Relaxed structures from a DFT study of a single Rh adatom at a B step (with a triangular microfacet), with W in every second site of its edge, of Rh(111)

They can include metastable forms and reference structures, such as a clean host or a free molecule. Learned potentials proposed many of the starting structures, and made any amorphous part.

A clean slab (Rh94W2, net moment 6.2 μB), relaxed in r2SCAN+rVV10 with the first 48 atoms held:
96
Lattice="10.7147 0 0 0 12.564 0 0 0 24.8" pbc="T T F"
Rh 0.001 4.569 2
Rh 2.679 4.569 2
Rh 5.358 4.569 2
Rh 8.037 4.569 2
Rh 1.34 6.853 2.404
Rh 4.019 6.853 2.404
Rh 6.697 6.853 2.404
Rh 9.376 6.853 2.404
Rh 0.001 9.137 2.808
Rh 2.679 9.137 2.808
Rh 5.358 9.137 2.808
Rh 8.037 9.137 2.808
Rh 1.34 11.422 3.212
Rh 4.019 11.422 3.212
Rh 6.697 11.422 3.212
Rh 9.376 11.422 3.212
Rh 0.001 1.142 3.615
Rh 2.679 1.142 3.615
Rh 5.358 1.142 3.615
Rh 8.037 1.142 3.615
Rh 1.34 3.427 4.019
Rh 4.019 3.427 4.019
Rh 6.697 3.427 4.019
Rh 9.376 3.427 4.019
Rh 0.001 5.711 4.423
Rh 2.679 5.711 4.423
Rh 5.358 5.711 4.423
Rh 8.037 5.711 4.423
Rh 1.34 7.995 4.827
Rh 4.019 7.995 4.827
Rh 6.697 7.995 4.827
Rh 9.376 7.995 4.827
Rh 0.001 10.28 5.231
Rh 2.679 10.28 5.231
Rh 5.358 10.28 5.231
Rh 8.037 10.28 5.231
Rh 1.34 0 5.634
Rh 4.019 0 5.634
Rh 6.697 0 5.634
Rh 9.376 0 5.634
Rh 0.001 2.284 6.038
Rh 2.679 2.284 6.038
Rh 5.358 2.284 6.038
Rh 8.037 2.284 6.038
Rh 1.34 4.569 6.442
Rh 4.019 4.569 6.442
Rh 6.697 4.569 6.442
Rh 9.376 4.569 6.442
Rh 0.004 6.85 6.819
Rh 2.676 6.85 6.819
Rh 5.361 6.85 6.819
Rh 8.033 6.85 6.819
Rh 1.34 9.14 7.215
Rh 6.697 9.14 7.215
Rh 4.019 9.12 7.255
Rh 9.376 9.12 7.255
Rh 0.001 11.411 7.624
Rh 2.679 11.411 7.624
Rh 5.358 11.411 7.624
Rh 8.037 11.411 7.624
Rh 1.34 1.133 8.041
Rh 4.019 1.131 8.041
Rh 6.697 1.133 8.041
Rh 9.376 1.131 8.041
Rh 0.003 3.408 8.428
Rh 2.676 3.408 8.428
Rh 5.361 3.408 8.428
Rh 8.034 3.408 8.428
Rh 1.34 5.724 8.845
Rh 6.697 5.724 8.845
Rh 4.019 5.725 8.853
Rh 9.376 5.725 8.853
Rh 2.685 8.033 9.373
Rh 5.352 8.033 9.373
Rh 8.043 8.033 9.373
Rh 10.709 8.033 9.373
Rh 1.34 10.296 9.631
Rh 4.019 10.323 9.638
Rh 6.697 10.296 9.631
Rh 9.376 10.323 9.638
Rh 0.002 0.005 10.031
Rh 2.678 0.005 10.031
Rh 5.359 0.005 10.031
Rh 8.035 0.005 10.031
Rh 1.34 2.245 10.427
Rh 6.697 2.245 10.427
Rh 4.019 2.304 10.419
Rh 9.376 2.304 10.419
Rh 0.002 4.576 10.85
Rh 2.677 4.576 10.85
Rh 5.36 4.576 10.85
Rh 8.035 4.576 10.85
W 4.019 6.724 11.07
W 9.376 6.724 11.07
Rh 1.34 6.787 11.227
Rh 6.697 6.787 11.227

A clean slab (Rh94W2), relaxed in PBEsol with the first 48 atoms held:
96
Lattice="10.692 0 0 0 12.5375 0 0 0 24.7477" pbc="T T F"
Rh 0 4.559 1.996
Rh 2.674 4.559 1.996
Rh 5.346 4.559 1.996
Rh 8.02 4.559 1.996
Rh 1.337 6.839 2.399
Rh 4.01 6.839 2.399
Rh 6.683 6.839 2.399
Rh 9.356 6.839 2.399
Rh 0 9.118 2.802
Rh 2.674 9.118 2.802
Rh 5.346 9.118 2.802
Rh 8.02 9.118 2.802
Rh 1.337 11.398 3.205
Rh 4.01 11.398 3.205
Rh 6.683 11.398 3.205
Rh 9.356 11.398 3.205
Rh 0 1.14 3.608
Rh 2.674 1.14 3.608
Rh 5.346 1.14 3.608
Rh 8.02 1.14 3.608
Rh 1.337 3.419 4.011
Rh 4.01 3.419 4.011
Rh 6.683 3.419 4.011
Rh 9.356 3.419 4.011
Rh 0 5.699 4.414
Rh 2.674 5.699 4.414
Rh 5.346 5.699 4.414
Rh 8.02 5.699 4.414
Rh 1.337 7.978 4.817
Rh 4.01 7.978 4.817
Rh 6.683 7.978 4.817
Rh 9.356 7.978 4.817
Rh 0 10.258 5.22
Rh 2.674 10.258 5.22
Rh 5.346 10.258 5.22
Rh 8.02 10.258 5.22
Rh 1.337 0 5.622
Rh 4.01 0 5.622
Rh 6.683 0 5.622
Rh 9.356 0 5.622
Rh 0 2.28 6.026
Rh 2.674 2.28 6.026
Rh 5.346 2.28 6.026
Rh 8.02 2.28 6.026
Rh 1.337 4.559 6.429
Rh 4.01 4.559 6.429
Rh 6.683 4.559 6.429
Rh 9.356 4.559 6.429
Rh 0.004 6.834 6.801
Rh 2.671 6.834 6.801
Rh 5.35 6.834 6.801
Rh 8.017 6.834 6.801
Rh 1.337 9.12 7.197
Rh 4.01 9.102 7.232
Rh 6.683 9.12 7.197
Rh 9.356 9.102 7.232
Rh 0 11.389 7.602
Rh 2.674 11.389 7.602
Rh 5.346 11.389 7.602
Rh 8.02 11.389 7.602
Rh 1.337 1.132 8.019
Rh 4.01 1.129 8.021
Rh 6.683 1.132 8.019
Rh 9.356 1.129 8.021
Rh 0.003 3.399 8.41
Rh 2.671 3.399 8.41
Rh 5.349 3.399 8.41
Rh 8.017 3.399 8.41
Rh 1.337 5.71 8.826
Rh 4.01 5.712 8.832
Rh 6.683 5.71 8.826
Rh 9.356 5.712 8.832
Rh 2.679 8.015 9.343
Rh 5.341 8.015 9.343
Rh 8.025 8.015 9.343
Rh 10.687 8.015 9.343
Rh 1.337 10.278 9.6
Rh 4.01 10.301 9.607
Rh 6.683 10.278 9.6
Rh 9.356 10.301 9.607
Rh 0.002 0.004 9.998
Rh 2.672 0.004 9.998
Rh 5.348 0.004 9.998
Rh 8.018 0.004 9.998
Rh 1.337 2.238 10.398
Rh 6.683 2.238 10.398
Rh 4.01 2.293 10.392
Rh 9.356 2.293 10.392
Rh 0.002 4.558 10.817
Rh 2.672 4.558 10.817
Rh 5.348 4.558 10.817
Rh 8.018 4.558 10.817
W 4.01 6.711 11.057
W 9.356 6.711 11.057
Rh 1.337 6.765 11.192
Rh 6.683 6.765 11.192

A clean slab (Rh94W2), relaxed in RPBE with the first 48 atoms held:
96
Lattice="10.9002 0 0 0 12.7817 0 0 0 25.2295" pbc="T T F"
Rh 0.001 4.648 2.035
Rh 2.726 4.648 2.035
Rh 5.451 4.648 2.035
Rh 8.176 4.648 2.035
Rh 1.363 6.972 2.445
Rh 4.088 6.972 2.445
Rh 6.813 6.972 2.445
Rh 9.538 6.972 2.445
Rh 0.001 9.296 2.856
Rh 2.726 9.296 2.856
Rh 5.451 9.296 2.856
Rh 8.176 9.296 2.856
Rh 1.363 11.62 3.267
Rh 4.088 11.62 3.267
Rh 6.813 11.62 3.267
Rh 9.538 11.62 3.267
Rh 0.001 1.162 3.678
Rh 2.726 1.162 3.678
Rh 5.451 1.162 3.678
Rh 8.176 1.162 3.678
Rh 1.363 3.486 4.089
Rh 4.088 3.486 4.089
Rh 6.813 3.486 4.089
Rh 9.538 3.486 4.089
Rh 0.001 5.81 4.5
Rh 2.726 5.81 4.5
Rh 5.451 5.81 4.5
Rh 8.176 5.81 4.5
Rh 1.363 8.134 4.91
Rh 4.088 8.134 4.91
Rh 6.813 8.134 4.91
Rh 9.538 8.134 4.91
Rh 0.001 10.458 5.321
Rh 2.726 10.458 5.321
Rh 5.451 10.458 5.321
Rh 8.176 10.458 5.321
Rh 1.363 0 5.732
Rh 4.088 0 5.732
Rh 6.813 0 5.732
Rh 9.538 0 5.732
Rh 0.001 2.324 6.143
Rh 2.726 2.324 6.143
Rh 5.451 2.324 6.143
Rh 8.176 2.324 6.143
Rh 1.363 4.648 6.554
Rh 4.088 4.648 6.554
Rh 6.813 4.648 6.554
Rh 9.538 4.648 6.554
Rh 0.004 6.966 6.928
Rh 2.722 6.966 6.928
Rh 5.454 6.966 6.928
Rh 8.172 6.966 6.928
Rh 1.363 9.297 7.333
Rh 6.813 9.297 7.333
Rh 4.088 9.276 7.372
Rh 9.538 9.276 7.372
Rh 0.001 11.609 7.745
Rh 2.726 11.609 7.745
Rh 5.451 11.609 7.745
Rh 8.176 11.609 7.745
Rh 1.363 1.153 8.173
Rh 4.088 1.15 8.174
Rh 6.813 1.153 8.173
Rh 9.538 1.15 8.174
Rh 0.004 3.465 8.571
Rh 2.723 3.465 8.571
Rh 5.454 3.465 8.571
Rh 8.173 3.465 8.571
Rh 1.363 5.824 8.997
Rh 4.088 5.826 8.998
Rh 6.813 5.824 8.997
Rh 9.538 5.826 8.998
Rh 2.734 8.171 9.54
Rh 5.442 8.171 9.54
Rh 8.184 8.171 9.54
Rh 10.892 8.171 9.54
Rh 1.363 10.477 9.784
Rh 4.088 10.506 9.79
Rh 6.813 10.477 9.784
Rh 9.538 10.506 9.79
Rh 0.002 0.004 10.191
Rh 2.724 0.004 10.191
Rh 5.452 0.004 10.191
Rh 8.174 0.004 10.191
Rh 1.363 2.278 10.599
Rh 4.088 2.342 10.592
Rh 6.813 2.278 10.599
Rh 9.538 2.342 10.592
Rh 2.727 4.657 11.033
Rh 5.449 4.657 11.033
Rh 8.177 4.657 11.033
Rh 10.899 4.657 11.033
W 4.088 6.829 11.243
W 9.538 6.829 11.243
Rh 1.363 6.901 11.423
Rh 6.813 6.901 11.423
